Relaxed structures from a DFT study of these cases:
- an O vacancy with added H near the interface of amorphous Al2O3 on amorphous SiO2
- an O vacancy near the interface of amorphous Al2O3 on amorphous SiO2

They can include metastable forms and reference structures, such as a clean host or a free molecule. Learned potentials proposed many of the starting structures, and made any amorphous part.

A periodic cell (Al52HO147Si35, charge +1), relaxed in r2SCAN:
235
Lattice="11 0 0 0 11 0 0 0 24.3453" pbc="T T T"
Al 2.394 8.397 0.044
Al 5.367 1.009 0.133
Al 2.512 2.916 0.149
O 2.891 6.345 0.214
Si 7.124 7.414 0.243
O 1.06 1.96 0.375
Si 8.907 5.157 0.413
O 4.196 8.71 0.368
O 4.09 2.172 0.519
Al 6.013 4.815 0.589
O 2.371 10.29 0.595
Al 0.871 0.221 0.742
Al 10.532 2.816 0.845
O 9.463 1.538 1.176
O 7.664 4.346 1.151
O 6.078 6.542 1.195
Al 9.848 7.769 1.21
O 8.089 8.313 1.238
Al 3.829 10.028 1.597
O 5.138 0.202 1.745
O 9.548 6.047 1.651
O 1.871 7.992 1.702
O 2.654 3.714 1.784
Al 2.399 6.316 1.945
O 5.45 4.119 2.095
Al 4.186 2.953 2.188
O 10.93 3.548 2.41
Al 8.512 1.262 2.55
O 0.614 10.874 2.497
O 10.509 8.542 2.582
Al 7.413 9.094 2.815
Al 1.252 9.204 2.85
O 7.498 10.835 2.777
Al 5.453 6.776 2.928
Al 7.139 4.103 2.999
Al 10.333 5.156 2.986
O 1.206 5.541 2.978
O 5.808 8.463 2.973
O 7.097 2.27 3.107
Al 1.532 3.689 3.204
O 3.708 6.432 3.204
O 3.06 9.893 3.171
Al 5.937 0.863 3.257
O 4.426 2.001 3.651
O 8.765 4.388 3.696
Al 0.324 0.884 3.909
O 1.671 1.997 3.898
O 9.598 1.348 3.959
O 6.362 5.606 3.977
O 8.381 8.379 4.079
O 10.161 6.278 4.325
Al 10.191 8.008 4.307
O 2.779 4.069 4.468
O 0.964 8.571 4.493
Al 3.862 10.305 4.666
O 5.549 10.84 4.68
Al 3.058 5.755 4.78
Al 3.157 2.336 5
Al 9.118 5.204 5.329
Al 9.406 2.36 5.393
O 10.894 3.267 5.421
O 0.243 10.906 5.452
O 3 0.54 5.619
O 3.556 8.811 5.587
Al 6.216 5.939 5.795
Al 7.88 8.229 5.785
O 4.376 5.734 5.925
Al 1.871 8.352 5.929
O 8.397 3.654 6.066
O 8.022 6.401 6.076
O 1.981 6.607 6.081
O 6.105 7.733 6.137
O 7.963 10.044 6.104
Al 6.496 0.042 6.222
O 9.832 8.355 6.174
Al 9.688 10.419 6.423
Al 1.587 0.147 6.58
O 6.538 1.681 6.617
O 9.47 1.227 6.739
O 3.483 2.965 6.746
O 10.306 5.468 6.711
Al 4.729 8.535 6.851
Al 10.931 3.897 7.02
O 6.1 4.586 7.054
Al 7.138 3.165 7.156
Al 4.329 4.518 7.319
O 1.682 9.502 7.333
O 5.588 10.001 7.252
Al 9.751 6.895 7.567
O 1.24 1.432 7.718
O 1.473 4.239 7.731
Al 1.758 5.957 7.727
Al 2.414 2.789 8.239
O 10.107 10.459 8.174
Al 10.473 1.28 8.333
O 10.136 3.079 8.393
O 0.42 6.94 8.449
O 3.362 5.796 8.478
O 8.731 8.097 8.51
O 3.994 8.698 8.488
O 8.742 5.678 8.803
O 7.44 3.27 8.952
O 4.349 3.646 9.026
Al 2.435 9.353 8.982
Al 5.695 9.583 8.986
Al 8.91 9.694 9.207
O 7.301 10.377 9.31
Al 9.036 4.031 9.379
Al 7.74 6.978 9.437
O 6.21 7.903 9.638
O 5.03 0.079 9.714
Al 5.95 3.629 9.825
O 2.398 10.821 9.95
O 1.869 2.744 9.954
Al 3.925 5.234 10.129
O 10.809 1.006 10.185
Al 0.563 6.939 10.218
O 1.905 8.126 10.245
H 1.329 5.44 10.278
O 5.736 5.28 10.405
Al 6.645 0.614 10.511
Al 1.555 1.195 10.806
O 9.495 9.839 10.82
O 8.269 1.2 10.925
O 9.882 4.121 10.925
O 5.919 2.381 11.078
O 4.013 6.792 11.111
Al 4.01 10.794 11.108
Si 9.621 0.381 11.21
O 7.773 6.767 11.177
O 10.284 7.298 11.24
Al 1.351 3.865 11.341
Al 5.88 6.997 11.258
O 3.202 4.24 11.589
Si 2.929 7.916 11.575
O 3.685 9.259 11.817
O 3.052 0.953 12.04
O 5.779 10.917 11.952
O 0.893 2.3 12.223
O 7.619 3.954 12.152
Si 9.027 7.09 12.205
Si 9.192 4.275 12.404
Si 6.434 2.97 12.558
O 0.861 4.923 12.642
O 10.129 0.573 12.733
O 1.947 7.337 12.695
O 5.997 7.798 12.813
O 9.24 5.738 13.064
O 5.282 3.931 13.179
Si 3.674 4.075 13.195
O 8.565 8.262 13.2
Si 10.726 1.947 13.355
O 9.699 3.165 13.426
Si 6.065 0.269 13.511
O 6.817 1.726 13.512
Si 1.609 5.988 13.568
Si 3.208 1.128 13.676
Si 7.061 8.442 13.84
O 3.099 2.73 13.901
O 3.068 5.344 13.992
O 6.874 10.051 14.141
O 4.617 0.532 14.177
O 2.095 0.25 14.424
O 0.668 6.44 14.769
O 0.096 1.71 14.893
O 7.013 7.745 15.287
Si 1.055 0.63 15.617
Si 10.976 6.531 16.219
O 0.274 10.354 16.164
O 9.797 5.439 16.439
O 10.33 7.999 16.449
O 1.854 1.328 16.804
Si 6.86 7.85 16.889
O 1.148 6.284 17.287
O 5.396 7.285 17.267
Si 10.684 9.339 17.279
O 7.081 9.425 17.337
O 8.146 1.195 17.613
O 7.806 6.736 17.577
O 1.719 3.748 17.664
Si 8.844 5.521 17.764
O 3.193 8.315 17.929
O 8.193 4.019 17.96
Si 1.881 2.224 18.131
O 9.443 9.994 18.051
Si 7.959 10.601 18.098
Si 1.866 5.237 18.266
O 3.423 5.684 18.294
Si 4.212 7.111 18.316
O 0.703 8.978 18.461
Si 8.005 2.528 18.602
O 3.309 2.003 18.862
O 9.765 6.058 18.99
Si 2.199 8.991 19.003
O 0.75 1.714 19.198
O 6.519 2.297 19.243
O 2.63 10.507 19.249
O 7.296 10.784 19.579
O 1.12 5.216 19.713
Si 3.334 0.778 19.927
O 9.053 2.432 19.862
O 4.716 7.275 19.864
O 4.836 0.399 20.243
Si 6.334 0.964 20.17
Si 10.68 5.726 20.286
O 2.326 8.113 20.358
Si 0.797 1.389 20.806
O 9.728 4.701 21.089
Si 3.658 7.527 21.073
O 2.381 1.209 21.191
Si 9.588 3.13 21.238
O 10.956 0.102 21.277
O 0.007 6.829 21.384
O 0.086 2.606 21.59
O 6.622 1.365 21.681
O 3.374 6.2 21.935
O 4.282 8.644 22.062
O 9.915 8.962 22.128
O 8.585 2.829 22.467
Si 10.097 10.504 22.532
Si 0.016 7.866 22.605
O 8.662 0.211 22.73
Si 7.723 1.513 22.837
O 1.522 8.357 22.928
O 2.492 4.075 23.261
Si 3.435 5.367 23.312
Si 5.052 9.155 23.35
O 5.13 10.726 23.381
O 6.459 8.357 23.503
O 4.965 4.909 23.615
O 7.996 6.223 23.882
O 10.492 7.342 24.046
O 10.828 10.514 23.958
O 6.9 1.732 24.212
O 10.027 4.186 24.228

A periodic cell (Al52HO147Si35, charge +2, net moment 1 μB), relaxed in r2SCAN:
235
Lattice="11 0 0 0 11 0 0 0 24.3453" pbc="T T T"
Al 2.405 8.388 0.029
Al 5.384 1.015 0.117
Al 2.526 2.916 0.133
O 2.906 6.346 0.201
Si 7.135 7.417 0.227
O 4.204 8.722 0.347
O 1.071 1.962 0.356
Si 8.925 5.165 0.405
O 4.106 2.176 0.504
Al 6.031 4.819 0.576
O 2.362 10.288 0.579
Al 0.863 0.223 0.717
Al 10.547 2.824 0.826
O 7.683 4.351 1.145
O 9.487 1.538 1.162
O 6.095 6.545 1.185
Al 9.861 7.773 1.19
O 8.101 8.317 1.221
O 9.561 6.053 1.648
Al 3.827 10.042 1.568
O 5.146 0.202 1.727
O 1.885 7.987 1.691
O 2.669 3.716 1.771
Al 2.416 6.313 1.93
O 5.468 4.126 2.088
Al 4.205 2.956 2.169
O 10.948 3.555 2.396
Al 8.524 1.26 2.526
O 0.619 10.877 2.478
O 10.522 8.545 2.562
Al 7.428 9.094 2.793
Al 1.264 9.209 2.823
O 7.509 10.835 2.759
Al 5.474 6.772 2.916
Al 7.157 4.1 2.983
Al 10.353 5.16 2.976
O 1.232 5.543 2.987
O 5.83 8.457 2.983
O 7.112 2.269 3.096
O 3.07 9.897 3.15
Al 5.951 0.86 3.234
Al 1.548 3.686 3.19
O 3.729 6.428 3.189
O 4.44 2 3.633
O 8.783 4.379 3.695
Al 0.331 0.885 3.887
O 9.604 1.344 3.944
O 1.681 1.994 3.89
O 6.385 5.607 3.981
O 8.399 8.386 4.065
O 10.171 6.283 4.317
Al 10.205 8.013 4.282
O 2.794 4.061 4.463
O 0.972 8.584 4.475
Al 3.877 10.305 4.638
Al 3.065 5.752 4.749
O 5.562 10.841 4.665
Al 3.174 2.329 4.974
Al 9.132 5.206 5.313
Al 9.406 2.368 5.364
O 10.898 3.269 5.4
O 0.251 10.91 5.44
O 3.018 0.538 5.605
O 3.571 8.817 5.574
Al 6.225 5.941 5.787
Al 7.886 8.239 5.758
O 4.38 5.735 5.914
Al 1.885 8.356 5.902
O 8.407 3.662 6.07
O 8.051 6.413 6.092
O 1.988 6.611 6.055
O 6.119 7.73 6.136
O 7.972 10.047 6.096
Al 6.502 0.044 6.201
O 9.842 8.36 6.166
Al 9.698 10.425 6.401
Al 1.601 0.147 6.555
O 6.534 1.68 6.611
O 9.475 1.235 6.72
O 3.501 2.96 6.736
O 10.329 5.468 6.703
Al 4.742 8.542 6.835
Al 10.944 3.891 6.994
Al 7.134 3.164 7.133
O 6.102 4.593 7.065
O 5.608 9.999 7.245
Al 4.327 4.521 7.292
O 1.697 9.501 7.32
Al 9.734 6.905 7.512
O 1.252 1.428 7.704
O 1.484 4.236 7.714
Al 1.751 5.956 7.685
Al 2.423 2.784 8.209
O 10.115 10.466 8.161
Al 10.482 1.28 8.3
O 10.156 3.078 8.378
O 0.429 6.942 8.432
O 3.342 5.816 8.474
O 8.759 8.093 8.523
O 4.015 8.704 8.489
O 8.74 5.673 8.788
O 7.435 3.256 8.942
O 4.326 3.663 9.03
Al 2.453 9.364 8.959
Al 5.705 9.591 8.976
Al 8.924 9.699 9.191
Al 9.03 4.023 9.322
O 7.316 10.376 9.316
Al 7.751 6.976 9.422
O 5.049 0.11 9.682
O 6.231 7.901 9.653
Al 5.939 3.631 9.798
O 1.872 2.751 9.933
O 2.409 10.837 9.926
Al 3.915 5.249 10.105
O 10.813 1.013 10.177
Al 0.564 6.969 10.178
O 1.91 8.143 10.266
O 5.724 5.272 10.409
Al 6.66 0.618 10.496
Al 1.551 1.202 10.782
O 9.504 9.838 10.813
O 9.824 4.07 10.912
O 8.275 1.204 10.96
O 5.907 2.385 11.059
O 4.014 6.788 11.111
Al 4.016 10.837 11.065
Si 9.634 0.378 11.203
O 7.806 6.726 11.17
Al 5.887 6.984 11.246
Al 1.321 3.881 11.269
O 10.342 7.32 11.281
O 3.105 4.287 11.625
Si 2.974 7.953 11.559
O 3.754 9.284 11.751
O 5.773 10.938 11.93
O 3.018 0.956 12.027
O 0.871 2.391 12.214
O 7.511 4 12.204
Si 9.046 7.08 12.183
Si 9.08 4.187 12.355
Si 6.364 2.941 12.558
O 0.86 5.114 12.65
O 10.188 0.564 12.715
H 10.897 5.375 12.815
O 2.085 7.452 12.803
O 6.013 7.759 12.809
O 9.381 5.665 12.975
O 5.214 3.896 13.173
Si 3.622 4.034 13.21
O 8.575 8.184 13.234
Si 10.728 1.951 13.348
O 9.653 3.138 13.398
Si 6.046 0.246 13.497
O 6.781 1.718 13.516
Si 3.174 1.091 13.671
Si 1.736 6.146 13.677
O 3.044 2.698 13.911
Si 7.059 8.411 13.85
O 3.065 5.31 14.044
O 6.875 10.029 14.101
O 4.589 0.498 14.154
O 2.047 0.216 14.396
O 0.671 6.49 14.786
O 0.115 1.753 14.881
O 7.005 7.74 15.3
Si 1.042 0.64 15.614
O 0.212 10.405 16.173
Si 10.975 6.558 16.266
O 9.793 5.465 16.419
O 10.345 8.026 16.469
O 1.899 1.325 16.763
Si 6.853 7.844 16.909
O 1.164 6.265 17.289
O 5.395 7.253 17.26
O 7.069 9.421 17.347
Si 10.673 9.374 17.306
O 8.141 1.186 17.607
O 7.814 6.737 17.585
O 1.695 3.724 17.65
Si 8.845 5.515 17.762
O 8.204 4.011 17.931
O 3.171 8.249 17.892
Si 1.885 2.2 18.112
O 9.424 9.983 18.09
Si 7.943 10.601 18.117
Si 1.87 5.203 18.273
O 3.431 5.636 18.287
Si 4.208 7.07 18.308
O 0.723 9.025 18.457
Si 8.007 2.526 18.592
O 3.304 2.008 18.864
O 9.787 6.041 18.974
Si 2.229 8.984 18.974
O 0.746 1.637 19.141
O 6.519 2.311 19.227
O 2.73 10.485 19.162
O 7.28 10.798 19.591
O 1.122 5.187 19.713
O 9.056 2.432 19.848
O 4.713 7.261 19.848
Si 3.344 0.763 19.909
Si 6.337 0.996 20.182
O 4.842 0.438 20.283
Si 10.684 5.706 20.288
O 2.338 8.128 20.343
Si 0.78 1.36 20.763
O 9.708 4.697 21.084
Si 3.664 7.533 21.064
O 2.351 1.128 21.157
Si 9.618 3.118 21.221
O 10.873 0.132 21.261
O 0.028 6.81 21.376
O 0.145 2.641 21.502
O 6.649 1.429 21.678
O 3.381 6.207 21.926
O 4.3 8.653 22.038
O 9.928 8.941 22.104
O 8.688 2.754 22.487
Si 10.064 10.484 22.522
Si 0.033 7.855 22.591
O 8.603 0.133 22.749
Si 7.745 1.491 22.846
O 1.536 8.353 22.91
O 2.507 4.076 23.247
Si 3.45 5.368 23.299
Si 5.066 9.162 23.33
O 5.153 10.734 23.361
O 6.468 8.357 23.486
O 4.981 4.913 23.605
O 8.01 6.225 23.872
O 10.819 10.512 23.935
O 10.509 7.333 24.034
O 6.921 1.738 24.217
O 10.047 4.2 24.219

A periodic cell (Al52HO147Si35, charge +3), relaxed in r2SCAN:
235
Lattice="11 0 0 0 11 0 0 0 24.3453" pbc="T T T"
Al 2.415 8.352 0.045
Al 5.376 1.026 0.126
Al 2.534 2.932 0.167
O 2.918 6.339 0.241
Si 7.129 7.415 0.241
O 1.091 1.966 0.375
Si 8.932 5.163 0.427
O 4.213 8.703 0.371
O 4.114 2.199 0.543
Al 6.054 4.829 0.605
O 2.369 10.268 0.574
Al 0.885 0.219 0.691
Al 10.564 2.832 0.819
O 9.487 1.556 1.133
O 7.701 4.347 1.2
O 6.096 6.553 1.22
Al 9.862 7.757 1.201
O 8.105 8.311 1.231
Al 3.83 10.043 1.564
O 5.142 0.211 1.742
O 9.553 6.038 1.693
O 1.892 7.978 1.716
O 2.672 3.751 1.811
Al 2.429 6.306 1.972
O 5.481 4.154 2.131
Al 4.212 2.99 2.194
O 10.967 3.568 2.394
Al 8.523 1.265 2.485
O 0.638 10.893 2.458
O 10.526 8.56 2.556
O 7.509 10.849 2.748
Al 7.422 9.109 2.776
Al 1.27 9.221 2.817
Al 5.479 6.78 2.946
Al 7.161 4.101 3.014
Al 10.369 5.152 3.012
O 5.835 8.466 3.011
O 7.124 2.272 3.121
O 1.23 5.566 3.052
O 3.067 9.923 3.15
Al 5.955 0.872 3.232
Al 1.552 3.723 3.239
O 3.733 6.446 3.245
O 4.447 2.029 3.655
Al 0.347 0.918 3.837
O 8.805 4.268 3.8
O 9.629 1.387 3.892
O 1.677 2.041 3.948
O 6.422 5.623 4.026
O 8.406 8.449 4.064
O 10.111 6.317 4.306
Al 10.201 8.049 4.276
O 2.82 4.107 4.503
O 0.966 8.598 4.478
Al 3.875 10.345 4.627
O 5.564 10.874 4.676
Al 3.05 5.803 4.816
Al 3.196 2.376 4.996
Al 9.376 2.599 5.16
O 10.877 3.516 5.302
Al 9.163 5.272 5.37
O 0.282 10.947 5.388
O 3.055 0.588 5.622
O 3.551 8.861 5.569
Al 7.9 8.306 5.747
Al 6.242 5.978 5.823
Al 1.866 8.407 5.917
O 4.373 5.838 5.99
O 6.144 7.778 6.108
O 7.962 10.129 6.107
Al 6.468 0.099 6.217
O 8.444 3.775 6.174
O 8.083 6.479 6.162
O 1.965 6.676 6.153
O 9.819 8.412 6.16
Al 9.674 10.622 6.24
Al 1.612 0.208 6.523
O 9.528 1.415 6.548
O 6.538 1.724 6.677
O 3.473 3.039 6.77
O 10.401 5.585 6.759
Al 4.743 8.55 6.791
Al 10.919 3.958 6.965
O 6.088 4.633 7.1
Al 7.15 3.215 7.174
O 5.601 10.009 7.248
Al 4.3 4.59 7.336
O 1.7 9.583 7.328
Al 9.692 6.981 7.498
O 1.242 1.512 7.645
O 1.412 4.317 7.782
Al 1.597 6.073 7.797
O 10.052 10.609 8.01
Al 10.477 1.381 8.175
Al 2.373 2.867 8.201
O 10.149 3.13 8.362
O 4.024 8.676 8.465
O 3.21 5.834 8.575
O 0.299 7.175 8.557
O 8.74 8.108 8.561
O 8.719 5.696 8.814
Al 2.521 9.44 8.922
O 7.459 3.286 8.988
Al 5.68 9.546 8.967
Al 8.879 9.776 8.957
O 4.34 3.711 9.057
Al 9.056 4.068 9.34
O 7.305 10.306 9.32
Al 7.731 6.974 9.467
O 5.085 0.068 9.699
O 6.202 7.877 9.677
Al 5.95 3.644 9.83
O 1.843 2.793 9.943
O 2.497 10.91 9.878
O 10.909 0.992 10.086
Al 3.895 5.252 10.13
Al 0.03 8.071 10.111
O 1.796 8.362 10.283
O 9.95 9.637 10.437
Al 6.688 0.549 10.512
O 5.683 5.271 10.494
Al 1.629 1.2 10.749
O 8.406 0.862 10.918
O 9.923 4.014 10.915
O 5.983 2.318 11.035
Si 9.847 0.199 11.066
O 3.911 6.818 11.09
Al 4.069 10.835 11.093
O 7.779 6.693 11.207
Al 5.826 6.986 11.273
Al 1.311 3.746 11.37
O 10.339 7.213 11.395
Si 2.882 8.001 11.537
O 3.083 4.257 11.611
O 3.736 9.288 11.744
O 3.079 0.98 12.022
O 5.803 10.902 11.953
O 7.556 3.924 12.128
O 0.89 2.263 12.245
Si 9.125 4.072 12.347
Si 9.009 6.97 12.252
Si 6.391 2.902 12.543
O 0.884 5.153 12.47
O 10.359 0.306 12.593
H 10.925 5.416 12.593
O 2.02 7.511 12.803
O 5.973 7.759 12.825
O 9.37 5.54 13.003
O 5.229 3.865 13.123
Si 3.636 4.039 13.195
Si 10.721 1.733 13.316
O 9.62 2.901 13.298
O 8.547 8.115 13.264
Si 6.074 0.227 13.522
O 6.831 1.69 13.5
Si 1.709 6.159 13.615
Si 3.203 1.107 13.678
O 3.048 2.716 13.909
Si 7.029 8.376 13.88
O 3.052 5.334 13.972
O 6.89 10.002 14.124
O 4.623 0.53 14.163
O 2.082 0.214 14.379
O 0.608 6.381 14.715
O 0.012 1.534 14.86
O 6.964 7.693 15.313
Si 1.06 0.543 15.621
Si 10.963 6.475 16.231
O 0.345 10.249 16.186
O 9.782 5.388 16.41
O 10.337 7.944 16.444
O 1.859 1.328 16.737
Si 6.848 7.807 16.929
O 1.19 6.204 17.211
O 5.389 7.234 17.286
Si 10.691 9.271 17.309
O 7.081 9.383 17.345
O 8.14 1.15 17.601
O 7.813 6.69 17.572
O 1.705 3.697 17.653
Si 8.839 5.465 17.76
O 8.188 3.97 17.939
O 3.159 8.22 17.925
O 9.445 9.957 18.03
Si 1.878 2.172 18.111
Si 7.96 10.565 18.109
Si 1.88 5.181 18.254
O 3.439 5.61 18.288
Si 4.205 7.047 18.334
O 0.686 8.889 18.497
Si 7.998 2.482 18.597
O 3.305 1.948 18.833
O 9.791 6.011 18.955
Si 2.199 8.934 19.005
O 0.74 1.627 19.146
O 6.512 2.255 19.231
O 2.652 10.456 19.163
O 7.304 10.752 19.588
O 1.132 5.202 19.691
O 9.053 2.39 19.845
Si 3.335 0.714 19.893
O 4.713 7.236 19.872
O 4.836 0.355 20.237
Si 6.331 0.932 20.175
Si 10.688 5.691 20.274
O 2.339 8.105 20.384
Si 0.782 1.322 20.764
O 2.36 1.112 21.147
O 9.732 4.661 21.062
Si 3.673 7.517 21.09
O 10.899 0.065 21.24
Si 9.608 3.087 21.216
O 0.009 6.793 21.373
O 0.117 2.574 21.531
O 6.62 1.357 21.681
O 3.399 6.199 21.964
O 4.298 8.647 22.06
O 9.908 8.912 22.143
O 8.637 2.769 22.465
Si 10.072 10.464 22.514
Si 0.012 7.816 22.607
O 8.625 0.145 22.734
Si 7.733 1.48 22.832
O 1.511 8.308 22.95
O 2.506 4.081 23.276
Si 3.462 5.362 23.333
Si 5.062 9.159 23.349
O 5.12 10.732 23.395
O 6.471 8.362 23.504
O 4.987 4.899 23.648
O 7.979 6.196 23.902
O 10.828 10.514 23.927
O 10.474 7.27 24.043
O 6.92 1.727 24.215
O 10.044 4.202 24.22

A periodic cell (Al52HO147Si35, net moment 1 μB), relaxed in r2SCAN:
235
Lattice="11 0 0 0 11 0 0 0 24.3453" pbc="T T T"
Al 2.381 8.406 0.037
Al 5.367 0.955 0.122
Al 2.513 2.855 0.112
O 2.847 6.313 0.166
Si 7.163 7.405 0.241
O 4.194 8.668 0.34
O 1.049 1.909 0.352
Si 8.918 5.131 0.409
O 4.091 2.12 0.493
Al 6 4.798 0.564
O 2.402 10.274 0.595
Al 0.887 0.174 0.771
Al 10.527 2.779 0.839
O 7.658 4.333 1.122
O 6.091 6.526 1.148
O 9.449 1.509 1.181
Al 9.888 7.732 1.253
O 8.126 8.287 1.256
O 9.573 6.005 1.647
Al 3.849 9.963 1.622
O 5.162 0.135 1.72
O 2.634 3.658 1.721
O 1.867 7.982 1.691
Al 2.383 6.295 1.898
O 5.44 4.086 2.052
Al 4.173 2.93 2.169
O 10.927 3.522 2.388
O 0.633 10.817 2.517
Al 8.511 1.262 2.576
O 10.544 8.479 2.642
Al 7.445 9.074 2.848
O 7.514 10.819 2.795
O 1.219 5.502 2.945
Al 5.456 6.755 2.877
O 5.834 8.438 2.943
Al 1.273 9.14 2.933
Al 7.141 4.093 2.989
Al 10.335 5.12 3.008
O 7.079 2.253 3.089
O 3.716 6.407 3.1
Al 1.535 3.648 3.16
O 3.086 9.814 3.197
Al 5.928 0.821 3.253
O 4.422 1.93 3.594
O 8.771 4.357 3.693
Al 0.31 0.841 3.915
O 1.634 1.977 3.903
O 6.38 5.598 3.891
O 9.611 1.384 3.968
O 8.416 8.403 4.128
O 2.864 3.999 4.325
O 10.182 6.251 4.334
Al 10.222 7.981 4.397
O 0.981 8.57 4.6
Al 3.049 5.7 4.67
Al 3.857 10.223 4.722
O 5.543 10.787 4.679
Al 3.177 2.298 4.95
Al 9.444 2.407 5.41
O 10.887 3.391 5.438
Al 9.141 5.196 5.359
O 0.214 10.919 5.468
O 3.002 0.526 5.587
O 4.418 5.682 5.739
Al 6.221 5.941 5.73
O 3.547 8.77 5.692
Al 7.894 8.202 5.836
O 1.949 6.433 5.898
O 7.976 6.376 5.956
O 8.384 3.653 6.074
Al 1.86 8.233 6.095
O 7.969 10.037 6.148
Al 6.487 0.013 6.223
O 6.1 7.715 6.243
O 9.822 8.327 6.269
Al 9.685 10.436 6.479
Al 1.586 0.186 6.57
O 6.525 1.663 6.574
O 9.486 1.266 6.747
O 3.521 2.971 6.662
O 10.275 5.53 6.768
O 6.097 4.589 6.999
Al 4.71 8.504 6.975
Al 7.096 3.155 7.121
Al 0.023 4.005 7.052
Al 4.335 4.567 7.191
O 5.589 10 7.291
O 1.654 9.621 7.378
O 1.245 1.522 7.666
O 1.59 4.332 7.727
Al 1.864 6.118 7.718
Al 9.817 6.88 7.774
Al 2.498 2.84 8.182
O 10.083 10.534 8.236
Al 10.491 1.365 8.312
O 3.595 5.936 8.259
O 10.151 3.172 8.395
O 8.79 8.137 8.647
O 4.001 8.81 8.623
O 8.589 5.712 8.745
O 0.359 6.6 8.797
O 7.357 3.251 8.938
O 4.289 3.686 8.974
Al 2.355 9.295 9.002
Al 5.673 9.681 9.039
Al 8.941 4.076 9.313
Al 8.923 9.756 9.302
Al 7.679 7.032 9.442
O 7.299 10.429 9.398
O 5.041 0.252 9.708
O 6.181 7.971 9.676
Al 5.87 3.653 9.83
O 1.985 2.687 9.897
H 2.123 5.187 9.996
Al 3.88 5.34 9.973
O 2.354 10.796 9.982
O 10.812 1.14 10.186
O 5.707 5.324 10.355
O 1.874 8.073 10.39
Al 6.653 0.715 10.548
Al 0.578 6.803 10.539
Al 1.549 1.223 10.779
O 9.623 4.251 10.906
O 9.497 10.002 10.908
O 8.26 1.348 10.972
Al 3.973 10.869 11.041
Si 9.628 0.55 11.227
O 5.902 2.494 11.178
Al 1.689 3.942 11.162
O 3.986 6.773 11.151
O 7.74 6.802 11.188
Al 5.845 7.006 11.258
O 10.238 7.509 11.289
Si 3.004 7.985 11.621
O 3.371 4.077 11.708
O 3.835 9.297 11.709
O 1.04 5.545 11.949
O 5.786 10.978 11.953
O 2.98 0.939 12.067
O 0.965 2.587 12.186
Si 8.98 7.199 12.203
O 7.523 4.054 12.446
Si 9.088 4.395 12.421
O 10.224 0.803 12.713
Si 6.368 3.006 12.701
O 5.942 7.764 12.845
O 2.202 7.599 12.972
O 9.25 5.858 13.058
O 8.491 8.352 13.203
Si 10.826 2.178 13.321
Si 3.637 3.961 13.311
O 9.822 3.403 13.44
Si 1.615 6.155 13.418
Si 6.021 0.26 13.525
O 5.235 3.892 13.46
O 6.766 1.714 13.596
Si 3.155 1.045 13.705
Si 6.996 8.443 13.852
O 3.058 2.625 14.036
O 2.813 5.199 13.963
O 4.559 0.441 14.185
O 6.789 10.035 14.19
O 2.023 0.161 14.422
O 0.508 6.338 14.55
O 0.202 1.867 14.854
O 7.006 7.711 15.285
Si 0.995 0.657 15.579
Si 10.942 6.493 16.065
O 0.092 10.448 16.102
O 10.384 7.993 16.322
O 9.746 5.444 16.375
O 1.825 1.248 16.808
Si 6.836 7.824 16.878
O 1.157 6.202 17.077
O 5.379 7.239 17.242
Si 10.659 9.33 17.193
O 7.032 9.403 17.325
O 8.177 1.149 17.595
O 1.662 3.694 17.63
O 7.787 6.72 17.578
Si 8.84 5.513 17.732
O 8.225 3.994 17.941
O 3.182 8.277 17.89
O 9.403 9.876 18.029
Si 1.856 2.178 18.111
Si 1.836 5.211 18.147
Si 7.95 10.554 18.075
O 3.397 5.639 18.186
Si 4.185 7.061 18.275
O 0.727 8.999 18.343
Si 8.033 2.494 18.574
O 3.294 1.992 18.833
O 9.772 6.074 18.942
Si 2.2 8.983 18.953
O 0.744 1.666 19.196
O 6.541 2.269 19.203
O 2.651 10.491 19.207
O 1.12 5.279 19.607
O 7.299 10.751 19.557
O 9.072 2.389 19.835
O 4.665 7.201 19.829
Si 3.341 0.764 19.896
Si 6.349 0.942 20.141
O 4.846 0.394 20.202
Si 10.687 5.735 20.24
O 2.313 8.12 20.322
Si 0.807 1.355 20.807
O 9.751 4.67 21.008
Si 3.627 7.494 21.051
O 2.397 1.183 21.169
Si 9.6 3.105 21.207
O 10.985 0.067 21.299
O 0.003 6.8 21.383
O 6.645 1.335 21.647
O 0.095 2.582 21.572
O 3.319 6.163 21.897
O 4.317 8.578 22.032
O 9.92 8.936 22.133
O 8.582 2.819 22.424
Si 0.028 7.843 22.611
Si 10.114 10.475 22.553
O 8.69 0.208 22.724
Si 7.73 1.497 22.818
O 1.538 8.35 22.896
O 2.502 4.017 23.218
Si 3.412 5.334 23.282
Si 5.062 9.114 23.334
O 5.133 10.688 23.34
O 6.49 8.356 23.506
O 4.954 4.909 23.581
O 8.046 6.226 23.87
O 10.839 10.468 23.98
O 10.536 7.344 24.07
O 6.889 1.706 24.175
O 10.02 4.145 24.208
